Relaxed structures from a DFT study of interstitial F in a stack of monoclinic HfO2(001) between Ti3AlC(001) electrodes

They can include metastable forms and reference structures, such as a clean host or a free molecule. Learned potentials proposed many of the starting structures, and made any amorphous part.

A periodic cell (Al24C16FHf60O120Ti56, net moment 0.6 μB), relaxed in r2SCAN:
277
Lattice="11.465 0 0 0.1213 11.555 0 -0.1703 -0.0264 27.0617" pbc="T T T"
Al 5.235 0.045 0.005
Ti 2.56 6.082 0.031
Al 8.343 8.85 0.004
Al 10.971 0.043 0.053
Al 8.253 3.097 0.212
Al 5.398 5.804 0.205
Al 2.503 8.824 0.165
Ti 1.039 1.595 1.824
Ti 3.867 1.585 1.842
Ti 6.832 10.232 1.82
Ti 1.066 4.439 1.865
Ti 9.688 7.323 1.908
C 2.421 0.129 1.951
C 8.168 0.118 2.016
Ti 6.713 1.535 2.003
Ti 9.633 1.55 2.042
C 11.069 3.006 2.038
Ti 3.878 4.413 2.02
C 8.24 5.896 2.043
Ti 1.033 7.292 2.033
Ti 6.868 7.384 1.971
C 5.389 8.776 1.977
C 11.129 8.782 2.006
Ti 9.676 10.203 1.969
Ti 3.999 10.252 1.996
C 5.334 3.009 2.075
Ti 9.698 4.492 2.101
C 2.497 5.892 2.095
Ti 3.96 7.32 2.118
Ti 1.089 10.245 2.062
Ti 6.787 4.464 2.221
Ti 8.075 0.039 4.09
Al 5.287 0.111 4.095
Al 11.032 0.135 4.076
Ti 2.489 0.23 4.058
Al 2.453 3.001 4.111
Al 8.21 2.989 4.148
Ti 11.173 3.059 4.135
Al 5.346 5.912 4.138
Ti 11.041 8.697 4.109
Al 2.526 8.779 4.1
Al 8.255 8.788 4.098
Ti 5.485 8.873 4.086
Ti 5.218 2.905 4.155
Ti 2.399 5.786 4.166
Al 11.098 5.887 4.155
Ti 8.31 5.996 4.156
Ti 1.085 10.231 6.041
Ti 9.639 1.534 6.13
Ti 6.737 4.476 6.109
Ti 3.939 7.345 6.134
C 2.427 0.116 6.153
C 8.165 0.115 6.17
Ti 6.668 1.476 6.241
Ti 1.057 1.594 6.247
C 11.065 3.01 6.232
Ti 6.855 7.393 6.246
C 5.386 8.789 6.17
C 11.111 8.78 6.223
Ti 9.66 10.187 6.166
Ti 4.016 10.279 6.2
C 5.332 2.991 6.255
Ti 3.851 4.402 6.252
Ti 9.687 4.496 6.282
C 2.491 5.902 6.273
C 8.213 5.898 6.256
Ti 1.015 7.292 6.284
Ti 3.871 1.55 6.384
Ti 9.657 7.352 6.398
Ti 6.831 10.227 6.352
Ti 1.047 4.446 6.457
Al 8.147 2.982 7.853
Al 2.521 8.882 8.017
Al 10.99 0.043 8.084
Al 5.328 5.885 8.07
Ti 2.229 -0.009 8.265
Al 5.261 0.062 8.34
Ti 8.235 0.19 8.28
Ti 11.033 2.736 8.347
Al 2.523 3.066 8.301
Ti 5.268 3.228 8.338
Al 11.029 5.861 8.273
Ti 5.344 8.602 8.253
Ti 8.058 5.696 8.384
Ti 2.604 6.162 8.419
Al 8.345 8.922 8.392
Ti 11.261 8.957 8.354
F 9.501 3.102 9.856
O 3.591 3.205 9.902
O 2.498 0.669 10.018
O 10.542 5.779 10.049
O 8.002 1.003 10.139
O 5.701 8.231 10.138
O 11.282 8.613 10.291
O 5.289 11.465 10.295
O 0.4 2.394 10.372
O 7.56 4.734 10.395
O 2.57 6.716 10.446
Hf 6.462 6.421 10.857
Hf 1.836 8.536 10.865
Hf 4.072 1.545 11.007
Hf 11.028 4.071 11.08
Hf 8.836 11.004 11.061
Hf 7.804 2.853 11.217
Hf 3.245 4.944 11.206
Hf 0.879 0.635 11.251
Hf 10.191 7.321 11.365
Hf 5.47 9.757 11.377
O 5.846 2.494 11.523
O 10.406 0.145 11.726
O 8.17 7.166 11.653
O 3.516 9.399 11.677
O 1.305 4.67 11.769
O 5.136 5.363 12.061
O 7.402 10.05 12.221
O 9.678 3.112 12.34
O 2.771 0.766 12.437
O 0.615 7.594 12.41
O 1.263 10.17 12.477
O 3.567 3.169 12.552
O 10.466 5.571 12.639
O 5.891 7.859 12.647
O 8.123 0.944 12.656
O 9.75 8.693 12.931
O 0.512 1.646 13.079
O 7.414 3.866 13.071
O 2.929 6.063 13.137
O 5.137 10.823 13.163
Hf 5.43 3.542 13.452
Hf 7.763 8.175 13.499
Hf 3.106 10.454 13.522
Hf 9.992 1.235 13.554
Hf 0.936 5.833 13.581
Hf 4.586 6.862 13.925
Hf 0.042 9.161 13.899
Hf 6.925 11.501 13.938
Hf 2.269 2.223 13.984
Hf 9.143 4.54 13.953
O 5.837 1.728 14.257
O 8.262 6.384 14.303
O 3.613 8.627 14.297
O 10.597 10.981 14.33
O 1.324 4 14.357
O 5.492 5.158 14.831
O 10.043 2.855 14.927
O 7.824 9.796 14.868
O 3.137 0.507 14.97
O 0.949 7.464 14.957
O 8.502 0.791 15.201
O 3.934 3.113 15.173
O 10.851 5.409 15.212
O 6.298 7.735 15.207
O 1.688 10.03 15.168
O 8.093 4.248 15.745
O 10.391 8.812 15.687
O 1.195 1.904 15.8
O 3.606 6.574 15.818
O 5.941 11.21 15.803
Hf 4.813 1.419 16.141
Hf 7.175 6.056 16.142
Hf 9.514 10.648 16.128
Hf 0.267 3.724 16.167
Hf 2.61 8.34 16.159
Hf 1.669 0.093 16.59
Hf 8.57 2.427 16.558
Hf 4.006 4.727 16.556
Hf 10.915 7.045 16.57
Hf 6.347 9.364 16.562
O 6.553 2.16 16.901
O 2.003 4.474 16.919
O 4.339 9.11 16.909
O 8.905 6.705 16.978
O 11.244 11.318 16.952
O 10.452 2.7 17.514
O 5.901 5.026 17.513
O 1.344 7.318 17.549
O 8.245 9.636 17.522
O 3.57 0.39 17.555
O 8.85 0.551 17.785
O 4.278 2.848 17.775
O 11.203 5.174 17.823
O 6.639 7.486 17.812
O 2.08 9.779 17.833
O 1.293 1.089 18.421
O 8.188 3.487 18.369
O 10.538 8.111 18.372
O 5.977 10.334 18.426
O 3.65 5.682 18.451
Hf 6.18 3.151 18.737
Hf 10.741 0.823 18.757
Hf 1.636 5.444 18.781
Hf 8.529 7.776 18.79
Hf 3.976 10.071 18.791
Hf 3.033 1.81 19.189
Hf 9.91 4.173 19.18
Hf 5.377 6.467 19.199
Hf 0.801 8.752 19.211
Hf 7.714 11.08 19.182
O 6.654 1.336 19.532
O 2.022 3.572 19.51
O 4.369 8.229 19.542
O 11.379 10.579 19.622
O 9.081 6.028 19.687
O 10.791 2.488 20.063
O 1.694 7.075 20.145
O 3.922 0.13 20.153
O 6.298 4.771 20.167
O 8.603 9.401 20.161
O 4.711 2.735 20.348
O 9.276 0.399 20.374
O 7.042 7.349 20.418
O 0.162 5.02 20.458
O 2.482 9.638 20.536
O 8.814 3.847 20.963
O 11.166 8.408 21.016
O 6.67 10.803 21.013
O 1.988 1.477 21.084
O 4.389 6.175 21.067
Hf 5.554 1.007 21.34
Hf 1.022 3.297 21.349
Hf 7.939 5.653 21.448
Hf 3.42 7.941 21.439
Hf 10.308 10.279 21.408
Hf 9.255 2.04 21.73
Hf 4.871 4.321 21.797
Hf 0.248 6.635 21.829
Hf 7.122 8.992 21.834
Hf 2.484 11.218 21.924
O 2.82 3.95 22.114
O 7.296 1.638 22.227
O 5.108 8.738 22.204
O 0.527 10.892 22.38
O 11.149 2.282 22.528
O 9.745 5.955 22.515
O 2.12 6.861 22.674
O 4.256 0.034 22.781
O 6.694 4.635 22.837
O 9.082 9.22 22.77
O 9.574 0.225 22.946
O 5.044 2.453 22.889
O 7.438 7.193 22.969
O 0.561 4.723 23.13
O 2.857 9.341 23.283
O 8.868 3.137 23.58
O 11.333 7.758 23.614
O 4.442 5.306 23.667
O 6.793 10.07 23.676
O 1.948 0.699 23.874
Hf 2.497 4.878 23.929
Hf -0.056 0.836 23.978
Hf 6.978 2.545 24.09
Hf 9.322 7.369 24.066
Hf 4.81 9.794 24.108
Hf 3.777 1.587 24.316
Hf 10.331 4.28 24.271
Hf 6.133 6.184 24.427
Hf 8.655 10.67 24.379
Hf 1.621 8.153 24.494
O 5.316 7.981 24.864
O 7.616 0.811 24.954
O 2.643 3.199 25.012
O 8.152 5.987 25.022
O 11.139 2.582 25.06
O 2.237 6.399 25.169
O 5.348 2.377 25.302
O 10.576 11.219 25.312
O 9.049 8.858 25.422
O 4.294 11.456 25.404
Al 2.376 3.038 26.937
Al 10.853 5.82 26.925
Ti 5.132 8.499 26.896
Ti 2.489 11.447 26.921
Ti 7.879 0.377 26.981
Ti 10.842 3.02 26.955
Ti 7.94 5.685 26.968
Ti 10.991 8.737 26.961
Ti 5.421 3.109 27.052

A periodic cell (Al24C16FHf60O120Ti56, net moment 0.9 μB), relaxed in r2SCAN:
277
Lattice="11.465 0 0 0.1213 11.555 0 -0.1703 -0.0264 27.0617" pbc="T T T"
Al 5.258 0.044 0.013
Ti 5.616 3.123 0.002
Ti 2.583 6.083 0.038
Al 8.364 8.846 0.011
Al 10.994 0.043 0.055
Al 8.279 3.092 0.233
Al 5.426 5.798 0.209
Al 2.526 8.822 0.174
Ti 1.076 1.602 1.822
Ti 6.857 10.234 1.836
Ti 3.903 1.576 1.859
Ti 1.089 4.444 1.88
Ti 9.718 7.319 1.921
C 2.449 0.128 1.963
C 8.194 0.115 2.04
Ti 6.751 1.539 2.032
C 11.098 3.003 2.046
Ti 3.902 4.406 2.023
Ti 6.901 7.385 1.972
C 5.417 8.775 1.99
C 11.156 8.78 2.016
Ti 4.02 10.244 2.015
Ti 9.696 10.194 1.967
Ti 9.673 1.534 2.061
C 5.363 3.006 2.091
Ti 9.718 4.481 2.129
C 2.526 5.891 2.102
C 8.269 5.893 2.05
Ti 1.07 7.301 2.055
Ti 3.998 7.309 2.128
Ti 1.103 10.257 2.067
Ti 6.807 4.469 2.228
Ti 8.122 0.009 4.123
Al 5.322 0.114 4.116
Al 11.054 0.123 4.097
Ti 2.506 0.241 4.072
Al 2.49 2.999 4.128
Ti 11.221 3.04 4.14
Ti 11.053 8.724 4.118
Al 2.555 8.784 4.11
Al 8.289 8.788 4.121
Ti 5.529 8.866 4.098
Ti 5.255 2.918 4.177
Al 8.237 2.984 4.151
Ti 2.446 5.778 4.175
Al 5.384 5.9 4.157
Al 11.132 5.888 4.16
Ti 8.327 6 4.168
Ti 9.664 1.534 6.119
Ti 3.989 7.33 6.135
Ti 1.106 10.251 6.072
C 2.458 0.12 6.162
C 8.196 0.104 6.215
Ti 6.738 1.522 6.249
C 11.085 3.008 6.237
Ti 6.786 4.466 6.162
C 5.418 8.791 6.183
C 11.145 8.777 6.215
Ti 4.038 10.27 6.201
Ti 1.099 1.619 6.304
C 5.366 2.997 6.289
Ti 3.883 4.395 6.272
Ti 9.701 4.483 6.254
C 2.529 5.9 6.29
C 8.245 5.895 6.284
Ti 1.075 7.308 6.258
Ti 6.896 7.397 6.262
Ti 9.672 10.162 6.294
Ti 3.922 1.537 6.395
Ti 9.725 7.313 6.395
Ti 6.831 10.262 6.424
Ti 1.073 4.454 6.46
Al 2.58 8.878 8.021
Al 11.021 0.059 8.099
Al 8.265 3.021 8.06
Al 5.359 5.879 8.081
Al 8.302 8.725 8.22
Ti 2.286 -0.006 8.268
Ti 8.193 0.461 8.31
Al 2.586 3.067 8.314
Al 11.053 5.872 8.271
Ti 5.367 8.587 8.278
Ti 11.419 8.919 8.32
Al 5.27 0.058 8.37
Ti 11.066 2.79 8.374
Ti 5.354 3.224 8.373
Ti 8.137 5.622 8.445
Ti 2.618 6.169 8.439
O 3.59 3.188 9.918
O 2.449 0.706 10.014
O 10.496 5.945 10.021
O 5.866 8.274 10.118
F 8.544 8.902 10.099
O 8.148 0.59 10.277
O 0.271 2.427 10.302
O 7.579 4.728 10.333
O 11.108 8.84 10.336
Hf 9.658 10.675 10.332
O 5.253 11.431 10.275
O 2.558 6.739 10.447
Hf 6.46 6.351 10.878
Hf 1.82 8.566 10.912
Hf 4.058 1.513 11.026
Hf 10.944 4.155 10.975
Hf 7.808 2.551 11.124
Hf 3.192 4.934 11.208
Hf 0.844 0.732 11.275
Hf 10.12 7.372 11.429
Hf 5.545 9.761 11.426
O 5.835 2.447 11.47
O 10.417 0.143 11.748
O 1.24 4.659 11.728
O 8.141 7.052 11.749
O 3.53 9.369 11.654
O 5.089 5.334 12.032
O 9.63 3.1 12.117
O 2.716 0.777 12.435
O 0.581 7.597 12.353
O 7.339 10.011 12.391
O 3.558 3.159 12.544
O 1.266 10.154 12.473
O 10.42 5.575 12.614
O 5.837 7.814 12.631
O 8.041 1.159 12.76
O 7.378 3.901 12.979
O 9.732 8.617 13.047
O 0.473 1.72 13.056
O 2.882 6.06 13.111
O 5.079 10.929 13.11
Hf 5.445 3.533 13.42
Hf 9.93 1.222 13.508
Hf 7.701 8.208 13.523
Hf 3.105 10.458 13.507
Hf 0.881 5.826 13.56
Hf 9.047 4.543 13.872
Hf 4.542 6.845 13.912
Hf 0.025 9.182 13.922
Hf 6.954 11.494 13.894
Hf 2.251 2.235 13.984
O 5.803 1.735 14.251
O 1.324 4.022 14.35
O 8.233 6.375 14.335
O 3.605 8.633 14.292
O 10.583 10.99 14.334
O 9.99 2.88 14.839
O 5.458 5.15 14.81
O 0.932 7.468 14.924
O 7.831 9.786 14.944
O 3.106 0.511 14.963
O 8.495 0.769 15.217
O 3.896 3.107 15.18
O 10.84 5.422 15.195
O 6.265 7.741 15.203
O 1.679 10.033 15.17
O 8.042 4.231 15.705
O 10.42 8.834 15.734
O 1.153 1.906 15.777
O 3.57 6.565 15.805
O 5.901 11.19 15.761
Hf 4.805 1.408 16.111
Hf 0.236 3.734 16.134
Hf 7.163 6.055 16.128
Hf 9.497 10.649 16.144
Hf 2.596 8.342 16.15
Hf 8.546 2.429 16.519
Hf 3.983 4.717 16.541
Hf 1.653 0.103 16.579
Hf 10.898 7.041 16.559
Hf 6.338 9.374 16.56
O 6.539 2.138 16.904
O 1.976 4.461 16.919
O 4.323 9.099 16.914
O 8.89 6.7 16.985
O 11.238 11.323 16.96
O 3.552 0.387 17.548
O 10.424 2.699 17.474
O 5.876 5.02 17.503
O 1.326 7.316 17.537
O 8.234 9.634 17.555
O 8.838 0.55 17.793
O 4.267 2.846 17.773
O 11.183 5.17 17.816
O 6.625 7.483 17.814
O 2.064 9.778 17.835
O 8.171 3.5 18.343
O 1.281 1.108 18.413
O 3.629 5.69 18.441
O 10.526 8.096 18.387
O 5.961 10.358 18.416
Hf 10.731 0.825 18.745
Hf 6.168 3.149 18.722
Hf 1.619 5.442 18.768
Hf 8.515 7.776 18.788
Hf 3.962 10.074 18.78
Hf 3.025 1.812 19.176
Hf 9.888 4.173 19.159
Hf 5.36 6.464 19.184
Hf 0.787 8.751 19.202
Hf 7.705 11.081 19.183
O 6.655 1.344 19.544
O 2.019 3.578 19.514
O 4.366 8.234 19.547
O 11.37 10.582 19.623
O 9.07 6.024 19.691
O 10.777 2.497 20.046
O 1.684 7.078 20.142
O 3.911 0.136 20.152
O 6.287 4.775 20.163
O 8.594 9.403 20.177
O 4.703 2.738 20.349
O 9.27 0.401 20.378
O 7.033 7.35 20.422
O 0.152 5.023 20.457
O 2.475 9.641 20.541
O 8.793 3.84 20.954
O 11.162 8.412 21.024
O 6.651 10.799 21.013
O 1.973 1.478 21.081
O 4.375 6.172 21.063
Hf 5.545 1.009 21.333
Hf 1.015 3.3 21.339
Hf 7.93 5.65 21.438
Hf 3.414 7.942 21.432
Hf 10.305 10.28 21.405
Hf 9.247 2.04 21.719
Hf 4.865 4.323 21.79
Hf 0.244 6.635 21.82
Hf 7.116 8.994 21.83
Hf 2.479 11.224 21.916
O 2.814 3.946 22.119
O 7.291 1.627 22.237
O 5.101 8.735 22.214
O 0.524 10.898 22.385
O 11.136 2.286 22.521
O 9.739 5.953 22.517
O 2.113 6.859 22.676
O 4.249 0.033 22.785
O 6.687 4.634 22.839
O 9.076 9.22 22.776
O 9.569 0.224 22.95
O 5.041 2.453 22.893
O 7.432 7.194 22.974
O 0.553 4.724 23.136
O 2.852 9.34 23.295
O 8.863 3.141 23.582
O 11.33 7.755 23.619
O 4.44 5.314 23.669
O 6.79 10.077 23.681
O 1.945 0.713 23.876
Hf 2.493 4.877 23.925
Hf -0.06 0.841 23.969
Hf 6.977 2.54 24.082
Hf 9.316 7.379 24.052
Hf 4.807 9.792 24.106
Hf 3.778 1.587 24.317
Hf 10.322 4.284 24.275
Hf 6.137 6.183 24.423
Hf 8.654 10.672 24.381
Hf 1.621 8.144 24.491
O 5.329 7.985 24.876
O 7.626 0.814 24.971
O 2.656 3.207 25.025
O 8.168 5.979 25.019
O 11.14 2.591 25.063
O 2.246 6.396 25.178
O 5.356 2.372 25.31
O 10.581 11.231 25.318
O 9.052 8.857 25.423
O 4.297 11.456 25.414
Al 2.4 3.039 26.946
Al 10.879 5.819 26.943
Ti 5.156 8.497 26.907
Ti 2.517 11.443 26.931
Ti 7.902 0.376 26.995
Ti 10.861 3.022 26.962
Ti 7.973 5.679 26.97
Ti 11.017 8.732 26.972

A periodic cell (Al24C16FHf60O120Ti56, net moment 0.7 μB), relaxed in r2SCAN:
277
Lattice="11.465 0 0 0.1213 11.555 0 -0.1703 -0.0264 27.0617" pbc="T T T"
Al 5.249 0.05 0.01
Ti 5.609 3.134 -0.002
Ti 2.578 6.09 0.045
Al 8.368 8.853 0.011
Al 10.988 0.049 0.06
Al 8.276 3.11 0.225
Al 5.422 5.806 0.214
Al 2.523 8.823 0.179
Ti 1.065 1.607 1.836
Ti 6.85 10.242 1.821
Ti 3.895 1.587 1.858
Ti 1.088 4.448 1.89
Ti 9.715 7.326 1.935
C 2.444 0.138 1.976
C 8.189 0.125 2.014
Ti 6.74 1.548 2.011
Ti 3.9 4.415 2.026
Ti 6.897 7.391 1.977
C 5.412 8.781 1.98
C 11.154 8.787 2.03
Ti 9.695 10.205 1.979
Ti 4.015 10.252 2.014
Ti 9.657 1.555 2.063
C 5.359 3.016 2.09
C 11.092 3.014 2.062
Ti 9.717 4.496 2.133
C 2.522 5.897 2.113
C 8.266 5.904 2.087
Ti 1.066 7.305 2.077
Ti 3.997 7.314 2.144
Ti 1.104 10.262 2.07
Ti 6.805 4.478 2.231
Ti 8.092 0.044 4.085
Al 5.31 0.135 4.099
Al 11.058 0.149 4.092
Ti 2.508 0.254 4.089
Al 2.489 3.004 4.134
Ti 11.049 8.717 4.136
Al 2.556 8.795 4.11
Al 8.276 8.782 4.107
Ti 5.524 8.871 4.084
Ti 5.249 2.935 4.177
Al 8.227 3.013 4.153
Ti 11.218 3.081 4.162
Ti 2.444 5.758 4.186
Al 5.397 5.902 4.171
Al 11.119 5.898 4.179
Ti 8.327 6.003 4.225
Ti 9.63 1.572 6.077
Ti 3.997 7.325 6.109
Ti 1.107 10.248 6.061
Ti 9.654 10.162 6.146
C 2.446 0.125 6.207
C 8.187 0.126 6.157
Ti 6.82 4.457 6.194
Ti 1.063 7.318 6.202
C 5.419 8.795 6.161
Ti 4.054 10.308 6.178
Ti 6.709 1.503 6.266
Ti 1.099 1.639 6.288
C 5.368 3.009 6.285
C 11.08 3.028 6.272
Ti 3.879 4.409 6.308
Ti 9.721 4.512 6.308
C 2.519 5.905 6.293
Ti 6.911 7.412 6.303
C 11.145 8.798 6.282
Ti 6.837 10.256 6.336
Ti 3.907 1.565 6.398
C 8.251 5.911 6.413
Ti 9.712 7.341 6.44
Ti 1.05 4.488 6.578
Al 10.93 0.09 7.888
Al 2.621 8.827 7.884
Al 8.243 2.92 8.05
Al 5.405 5.892 8.108
Ti 5.352 8.639 8.246
Al 5.275 0.091 8.348
Ti 8.24 0.179 8.27
Al 2.557 3.002 8.343
Al 8.358 8.977 8.33
Ti 2.275 11.469 8.302
Ti 11.064 2.693 8.403
Ti 5.312 3.241 8.373
Al 11.139 6.152 8.446
Ti 2.603 6.275 8.405
Ti 11.425 9.029 8.426
Ti 8.318 5.476 8.595
O 2.45 0.928 9.927
O 3.607 3.288 9.91
O 10.11 5.694 9.97
O 1.076 10.27 9.995
O 8.022 1.029 10.078
O 5.72 8.278 10.11
O 0.207 2.303 10.319
O 5.255 11.468 10.299
O 2.734 6.698 10.414
O 7.539 4.808 10.576
Hf 1.872 8.553 10.83
F 10.096 9.344 10.848
Hf 6.415 6.449 10.882
Hf 4.04 1.568 10.994
Hf 10.967 4.053 10.955
Hf 7.763 2.846 11.133
Hf 8.81 11 11.058
Hf 0.893 0.45 11.21
Hf 3.246 4.954 11.244
Hf 10.155 7.313 11.278
Hf 5.475 9.762 11.394
O 5.813 2.519 11.483
O 8.14 7.306 11.557
O 10.379 0.239 11.652
O 1.254 4.694 11.652
O 3.522 9.418 11.663
O 5.123 5.361 12.127
O 9.635 3.09 12.177
O 0.595 7.641 12.203
O 7.427 10.015 12.243
O 2.787 0.701 12.392
O 3.536 3.147 12.546
O 8.09 0.917 12.62
O 10.432 5.567 12.564
O 5.854 7.833 12.622
O 1.264 10.177 12.607
O 0.519 1.571 13.062
O 7.402 3.771 13.104
O 2.883 6.04 13.119
O 9.777 8.357 13.186
O 5.155 10.774 13.195
Hf 9.987 1.222 13.487
Hf 5.426 3.513 13.455
Hf 0.872 5.816 13.503
Hf 7.757 8.145 13.505
Hf 3.11 10.434 13.556
Hf 2.234 2.195 13.948
Hf 9.112 4.523 13.885
Hf 4.57 6.825 13.916
Hf 0.015 9.143 13.914
Hf 6.936 11.481 13.946
O 5.802 1.687 14.239
O 8.143 6.297 14.233
O 1.284 3.996 14.285
O 3.592 8.588 14.28
O 10.512 10.938 14.268
O 10.034 2.849 14.845
O 5.474 5.124 14.843
O 0.93 7.44 14.877
O 7.823 9.764 14.884
O 3.121 0.498 14.958
O 8.485 0.79 15.181
O 3.916 3.094 15.163
O 10.824 5.411 15.161
O 6.272 7.715 15.196
O 1.698 10.011 15.212
O 8.12 4.244 15.741
O 1.195 1.912 15.783
O 3.589 6.548 15.803
O 10.479 8.866 15.79
O 5.943 11.196 15.818
Hf 4.8 1.403 16.129
Hf 0.244 3.722 16.119
Hf 7.154 6.025 16.123
Hf 9.497 10.648 16.127
Hf 2.601 8.319 16.151
Hf 8.557 2.419 16.524
Hf 3.989 4.702 16.544
Hf 10.9 7.033 16.544
Hf 1.659 0.089 16.584
Hf 6.337 9.341 16.56
O 6.539 2.165 16.877
O 1.978 4.465 16.889
O 8.885 6.736 16.921
O 4.322 9.094 16.901
O 11.229 11.363 16.913
O 3.561 0.376 17.55
O 10.439 2.693 17.474
O 5.888 5.008 17.509
O 1.33 7.301 17.519
O 8.237 9.625 17.524
O 8.833 0.54 17.774
O 4.265 2.833 17.769
O 11.181 5.163 17.793
O 6.623 7.468 17.805
O 2.067 9.767 17.844
O 1.283 1.078 18.421
O 8.179 3.459 18.36
O 3.632 5.669 18.439
O 10.531 8.05 18.394
O 5.965 10.308 18.429
Hf 10.729 0.82 18.738
Hf 6.172 3.139 18.725
Hf 1.618 5.434 18.757
Hf 8.517 7.766 18.775
Hf 3.961 10.059 18.788
Hf 3.024 1.8 19.183
Hf 9.897 4.162 19.156
Hf 5.362 6.452 19.189
Hf 0.785 8.737 19.199
Hf 7.702 11.067 19.174
O 6.635 1.32 19.518
O 2.011 3.566 19.497
O 4.357 8.215 19.538
O 11.35 10.563 19.593
O 9.047 6.002 19.654
O 10.782 2.481 20.044
O 1.684 7.063 20.132
O 3.911 0.12 20.153
O 6.288 4.758 20.161
O 8.595 9.388 20.157
O 4.702 2.725 20.345
O 9.265 0.395 20.366
O 0.148 5.016 20.444
O 7.033 7.34 20.415
O 2.474 9.63 20.541
O 8.81 3.84 20.955
O 11.171 8.41 21.024
O 6.665 10.795 21.012
O 1.981 1.475 21.08
O 4.381 6.164 21.062
Hf 5.547 0.998 21.334
Hf 1.017 3.296 21.337
Hf 7.932 5.644 21.437
Hf 3.415 7.933 21.434
Hf 10.302 10.274 21.398
Hf 9.251 2.034 21.718
Hf 4.866 4.313 21.792
Hf 0.245 6.629 21.823
Hf 7.117 8.983 21.829
Hf 2.482 11.215 21.919
O 2.813 3.944 22.111
O 7.29 1.637 22.219
O 5.101 8.732 22.205
O 0.521 10.899 22.366
O 11.14 2.288 22.523
O 9.738 5.963 22.498
O 2.116 6.854 22.672
O 4.253 0.028 22.783
O 6.691 4.629 22.834
O 9.077 9.217 22.766
O 9.569 0.222 22.942
O 5.04 2.445 22.889
O 7.433 7.187 22.969
O 0.554 4.723 23.126
O 2.852 9.338 23.293
O 8.866 3.135 23.578
O 11.333 7.748 23.621
O 4.441 5.302 23.666
O 6.791 10.068 23.675
O 1.946 0.705 23.868
Hf 2.494 4.875 23.925
Hf -0.059 0.837 23.967
Hf 6.977 2.54 24.081
Hf 9.317 7.368 24.059
Hf 4.808 9.792 24.107
Hf 3.776 1.587 24.32
Hf 10.332 4.268 24.275
Hf 6.133 6.182 24.428
Hf 8.653 10.667 24.377
Hf 1.621 8.142 24.5
O 5.323 7.98 24.869
O 7.616 0.81 24.954
O 2.648 3.202 25.02
O 8.15 5.995 25.035
O 11.145 2.58 25.07
O 2.242 6.389 25.178
O 5.351 2.388 25.304
O 10.575 11.236 25.318
O 9.053 8.857 25.419
O 4.299 11.458 25.41
Al 2.394 3.043 26.95
Ti 5.15 8.501 26.902
Ti 2.503 11.448 26.942
Ti 7.896 0.388 26.982
Ti 10.861 3.028 26.97
Ti 7.972 5.702 26.991
Al 10.873 5.821 26.951
Ti 11.021 8.736 26.986
